Relaxed structures: K5Sr2Sb3

In K5Sr2Sb3, a fraction x of the Sr atoms was replaced by Ba. Every composition used one cell of 10 atoms with 2 of these sites, and the atoms and the lattice relaxed.

K5Sr2Sb3 (I4/mmm), relaxed in PBEsol:
{"group": "I4/mmm", "cell": {"a": 5.656, "c": 25.377}, "sites": [["K", "2b", 0, 0, 0.5], ["K", "8g", 0, 0.5, 0.0931], ["Sb", "2a", 0, 0, 0], ["Sb", "4e", 0, 0, 0.3189], ["Sr", "4d", 0, 0.5, 0.25]]}
